Relaxed surfaces of MgCdIr5NiB2 (Cmmm)

Miller indices refer to the conventional cell with roughly a = 13.1 Å, b = 13.6 Å, c = 2.8 Å. A slab's termination, or an adsorbate's site, needn't be the most stable one. Unless it was free, the lattice is the bulk crystal's, which may come from another functional.

A (010) slab (8 B, 4 Cd, 20 Ir, 4 Mg and 4 Ni atoms), relaxed in r2SCAN+U with the first 14 atoms held:
40
Lattice="2.8355 0 0 0 12.8478 0 0 0 28.7587" pbc="T T F"
Ir 1.418 2.275 12.211
Ir 1.418 10.573 12.211
B 0 6.424 12.385
Ir 1.418 4.986 12.943
Ir 1.418 7.862 12.943
Cd 0 0 13.472
Ir 0 3.212 14.379
Ir 0 9.636 14.379
Cd 0 6.424 15.287
Ir 1.418 1.438 15.816
Ir 1.418 11.41 15.816
B 0 0 16.373
Ir 1.418 4.149 16.547
Ir 1.418 8.699 16.547
Ir 0 3.256 7.672
Cd 0 12.716 8.055
Ir 1.418 5.245 8.476
B 0 6.762 8.501
Ir 1.418 8.144 8.685
Ir 1.418 10.654 9.333
Ir 1.418 1.957 9.394
Mg 0 4.124 10.641
B 0 11.242 10.726
Ni 1.418 6.455 10.766
Mg 0 8.714 10.844
B 0 1.426 10.909
Ni 1.418 12.79 10.969
Ni 1.418 6.366 17.79
B 0 7.849 17.849
Mg 0 2.29 17.914
Ni 1.418 0.031 17.992
B 0 4.818 18.033
Mg 0 10.547 18.117
Ir 1.418 4.23 19.426
Ir 1.418 8.381 19.365
Ir 1.418 1.72 20.074
B 0 0.338 20.257
Ir 1.418 11.669 20.282
Cd 0 6.292 20.704
Ir 0 9.68 21.087

A (010) slab (8 B, 4 Cd, 20 Ir, 4 Mg and 4 Ni atoms), relaxed in r2SCAN+U with the first 14 atoms held:
40
Lattice="2.8355 0 0 0 12.8478 0 0 0 27.8508" pbc="T T F"
Ir 1.418 4.149 12.211
Ir 1.418 8.699 12.211
B 0 0 12.385
Ir 1.418 1.438 12.943
Ir 1.418 11.41 12.943
Cd 0 6.424 13.472
Ir 0 3.212 14.379
Ir 0 9.636 14.379
Cd 0 0 15.287
Ir 1.418 4.986 15.816
Ir 1.418 7.862 15.816
B 0 6.424 16.373
Ir 1.418 2.275 16.547
Ir 1.418 10.573 16.547
Ir 0 3.398 7.434
Ir 0 9.45 7.434
Cd 0 6.424 7.879
Ir 1.418 1.457 8.512
Ir 1.418 11.391 8.512
B 0 0 9.023
Ir 1.418 4.327 9.416
Ir 1.418 8.521 9.416
Ni 1.418 0 10.724
Mg 0 2.293 10.714
Mg 0 10.555 10.714
B 0 4.942 10.876
Ni 1.418 6.424 10.91
B 0 7.906 10.876
Ni 1.418 0 17.87
Mg 0 4.157 17.954
Ni 1.418 6.424 17.966
Mg 0 8.691 17.954
B 0 1.616 18.056
B 0 11.232 18.056
Ir 1.418 2.284 19.422
Ir 1.418 10.564 19.422
Ir 1.418 4.935 20.058
B 0 6.424 20.09
Ir 1.418 7.913 20.058
Cd 0 0 20.456

A (110) slab (8 B, 4 Cd, 20 Ir, 4 Mg and 4 Ni atoms), relaxed in r2SCAN+U with the first 21 atoms held:
40
Lattice="2.8355 0 0 0 9.6412 0 0 0 32.8992" pbc="T T F"
Mg 0 8.116 11.897
Ir 1.418 5.813 12.333
Ir 1.418 0.651 12.7
Cd 0 3.357 13.19
B 0 6.387 13.832
Ir 1.418 7.94 14.235
Ir 0 0.54 14.98
Ni 1.418 5.361 14.98
Ir 1.418 2.782 15.726
B 0 4.335 16.129
Cd 0 7.365 16.77
Ir 1.418 0.429 17.26
Ir 1.418 4.909 17.627
Mg 0 2.606 18.063
B 0 9.528 18.704
Ir 1.418 8.155 19.404
Ni 1.418 1.081 19.77
Ir 0 5.901 19.77
Ir 1.418 3.648 20.136
B 0 2.274 20.837
Mg 0 9.197 21.477
Cd 0 6.182 7.162
Ir 1.418 8.746 7.65
Mg 0 1.539 8.102
Ir 1.418 3.953 8.204
B 0 8.311 9.06
Ir 1.418 6.963 9.909
Ni 1.418 9.554 10.132
Ir 0 4.683 10.303
Ir 1.418 2.416 10.389
B 0 1.126 11.204
Ir 1.418 6.959 21.884
Ir 1.418 1.782 22.298
Cd 0 4.533 22.517
B 0 7.372 23.463
Ir 1.418 8.917 23.859
Ir 0 1.421 24.516
Ni 1.418 6.387 24.617
Ir 1.418 3.727 24.818
B 0 5.095 25.172

A (130) slab (12 B, 6 Cd, 30 Ir, 6 Mg and 6 Ni atoms), relaxed in r2SCAN+U with the first 20 atoms held:
60
Lattice="2.8355 0 0 0 20.569 0 0 0 27.1522" pbc="T T F"
Mg 0 10.676 11.681
Cd 0 1.574 12.209
Ir 1.418 12.918 12.367
Ni 1.418 8.532 12.481
Ir 0 18.816 12.481
Ir 1.418 4.145 12.594
Cd 0 15.489 12.753
Mg 0 6.387 13.281
B 0 9.091 13.98
Ir 1.418 10.633 14
B 0 3.956 14.188
Ir 1.418 20.452 14.184
Ir 1.418 17.656 14.446
Ni 1.418 2.513 14.726
Ir 0 12.797 14.726
Ir 1.418 7.939 15.006
B 0 1.07 15.264
Ir 1.418 5.143 15.268
Ir 1.418 14.962 15.452
B 0 16.504 15.472
Mg 0 2.438 7.245
Cd 0 13.73 7.601
Ni 1.418 0.109 7.851
Cd 0 6.938 8.088
Ir 1.418 4.532 8.155
Ir 1.418 16.08 8.211
Ir 0 10.53 8.452
Mg 0 18.458 8.541
B 0 0.436 9.226
Ir 1.418 2.044 9.534
Ir 1.418 12.29 9.644
B 0 16.14 9.686
Ir 1.418 8.84 9.775
Ir 0 4.129 10.297
Ni 1.418 14.752 10.468
Ir 1.418 20.023 10.469
Ir 1.418 17.341 10.754
B 0 13.347 10.873
Ir 1.418 6.359 10.981
B 0 7.889 11.068
Mg 0 19.189 16.224
Cd 0 10.274 16.566
Ir 1.418 0.864 16.812
Ir 0 6.657 17.016
Ni 1.418 17.112 16.983
Cd 0 3.498 17.139
Ir 1.418 12.784 17.076
Mg 0 15.022 17.728
Ir 1.418 8.601 18.478
Ir 1.418 19.282 18.599
B 0 12.589 18.768
Ir 0 1.004 19.044
B 0 17.87 19.118
Ir 1.418 6.083 19.203
B 0 9.778 19.244
Ni 1.418 11.129 19.266
Ir 1.418 3.216 19.543
Ir 1.418 16.475 19.466
Ir 1.418 13.821 19.637
B 0 4.703 19.683

A (350) slab (20 B, 10 Cd, 50 Ir, 10 Mg and 10 Ni atoms), relaxed in r2SCAN+U with the first 38 atoms held:
100
Lattice="2.8355 0 0 0 38.689 0 0 0 26.1881" pbc="T T F"
B 0 8.449 10.842
Mg 0 11.241 10.895
Ir 1.418 26.699 10.893
Ir 1.418 34.449 10.912
Ir 0 4.67 10.977
Ir 1.418 13.581 11.042
Ni 1.418 24.015 10.977
B 0 0.892 11.112
Ir 1.418 21.331 11.061
Cd 0 31.858 11.134
Mg 0 36.789 11.06
Ir 1.418 6.944 11.181
B 0 22.736 11.836
Ir 1.418 18.672 11.965
Ni 1.418 9.341 12.171
Ir 0 28.685 12.171
Ir 1.418 0.01 12.377
B 0 34.635 12.506
Ir 1.418 11.738 13.161
B 0 17.79 13.229
Cd 0 25.513 13.208
Ir 1.418 5.101 13.3
Mg 0 20.582 13.282
Ir 1.418 36.04 13.281
Mg 0 7.441 13.447
Ir 0 14.011 13.365
Ir 1.418 22.922 13.43
Ir 1.418 30.672 13.448
Ni 1.418 33.356 13.365
Cd 0 2.51 13.521
B 0 10.233 13.5
Ir 1.418 16.285 13.568
B 0 32.077 14.223
Ir 1.418 28.013 14.352
Ni 1.418 18.682 14.558
Ir 0 38.026 14.558
Ir 1.418 9.351 14.764
B 0 5.287 14.893
Ir 1.418 0.078 7.261
Ni 1.418 29.379 7.416
Ir 0 10.351 7.622
Ir 1.418 20.069 7.714
Cd 0 22.508 7.872
B 0 16.153 8.105
B 0 37.653 8.191
Mg 0 2.184 8.288
Cd 0 6.841 8.275
Ir 1.418 17.518 8.319
Mg 0 27.249 8.416
Ni 1.418 14.846 8.577
Ir 1.418 24.849 8.624
B 0 30.124 8.639
Ir 1.418 31.704 8.639
Ir 1.418 12.2 8.668
Ir 0 33.911 8.749
Ir 1.418 4.463 8.832
Ir 1.418 36.22 8.787
Ir 1.418 9.163 9.465
B 0 13.621 9.455
Ni 1.418 0.009 9.763
Ir 0 19.487 9.764
Ir 1.418 29.147 9.904
B 0 25.337 10.054
Ir 1.418 2.387 10.708
Cd 0 16.285 10.792
Ir 1.418 21.126 15.532
Cd 0 34.906 15.504
Ni 1.418 3.998 15.596
Ir 1.418 6.66 15.677
Cd 0 12.098 15.654
Ir 1.418 14.609 15.672
Ir 0 23.456 15.653
B 0 27.241 15.738
Mg 0 29.888 15.723
Ir 1.418 1.364 15.783
Mg 0 16.915 15.817
Ir 1.418 32.246 15.767
B 0 19.618 16.022
Ir 1.418 25.7 16.001
B 0 2.76 16.611
Ir 0 8.583 16.95
Ir 1.418 37.667 16.953
Ni 1.418 27.944 17.234
Ir 1.418 18.749 17.257
B 0 14.76 17.375
Ir 1.418 10.759 17.683
Ir 1.418 23.562 17.83
Ir 1.418 16.162 17.924
Ir 0 32.806 17.933
Ir 1.418 35.028 17.936
B 0 36.526 17.881
Ir 1.418 3.246 18.023
Cd 0 5.731 18.027
Ir 1.418 30.467 18.008
Ni 1.418 13.4 18.141
B 0 29.051 18.109
Mg 0 0.891 18.211
B 0 12.033 18.328
Cd 0 21.148 18.332
Mg 0 25.786 18.283
